Relaxed point defects in Hf6Ga2Ir (P-62m)

Each is one defect in a periodic cell, named by the atoms that it adds and removes. Nearby atoms may have rearranged, and its site needn't be the most stable one. Unless it was free, the lattice is the bulk crystal's, which may come from another functional.

One Ga vacancy (Ga11Hf36Ir6), relaxed in r2SCAN:
53
Lattice="7.8176 0 -6.7235 -3.9088 6.7703 -6.7235 3.9088 6.7703 6.7235" pbc="T T T"
Hf 5.445 4.046 -10.097
Hf 0.785 6.787 -10.085
Ir 3.894 6.781 -10.095
Hf 5.448 9.494 -10.032
Hf 6.811 1.773 -8.398
Hf 2.894 5.005 -8.394
Hf -1.872 6.774 -8.394
Hf 5.948 6.756 -8.398
Hf 2.894 8.553 -8.408
Hf 6.781 11.77 -8.408
Hf 5.515 4.076 -6.775
Ir 7.799 0.003 -6.704
Hf 0.778 6.765 -6.709
Ir 3.921 6.785 -6.704
Hf 5.483 9.458 -6.705
Hf 6.799 1.797 -5.037
Ga 3.933 2.281 -5.05
Ga 0 4.514 -5.016
Hf 2.9 4.998 -5.048
Hf -1.869 6.782 -5.048
Hf 5.975 6.754 -5.037
Hf 2.874 8.55 -5.03
Ga -0.033 9.036 -5.05
Ga 7.826 8.994 -5.05
Ga 3.909 11.284 -5.032
Hf 6.794 11.755 -5.03
Hf 1.592 2.692 -3.373
Hf 0.781 6.802 -3.373
Ir 3.925 6.778 -3.372
Hf 5.485 9.467 -3.362
Hf 1.547 10.827 -3.362
Hf 5.499 4.076 -3.309
Hf 8.598 6.741 -3.309
Ga 0 4.514 -1.758
Ga 3.912 2.258 -1.665
Hf 2.876 5.012 -1.674
Hf 5.96 6.758 -1.684
Hf 2.887 8.532 -1.671
Ga -0.003 9.029 -1.665
Ga 7.817 9.024 -1.665
Ga 3.909 11.284 -1.691
Ga 7.818 4.514 -1.622
Hf 1.53 2.738 -0.051
Hf 0.773 6.726 -0.051
Hf 5.449 4.064 0.018
Ir 3.915 6.753 0.019
Hf 8.612 6.789 0.018
Hf 5.469 9.485 0.015
Hf 1.571 10.832 0.015
Hf 2.862 4.989 1.686
Hf 5.967 6.777 1.693
Hf 2.879 8.53 1.675
Ir 3.907 6.753 3.352
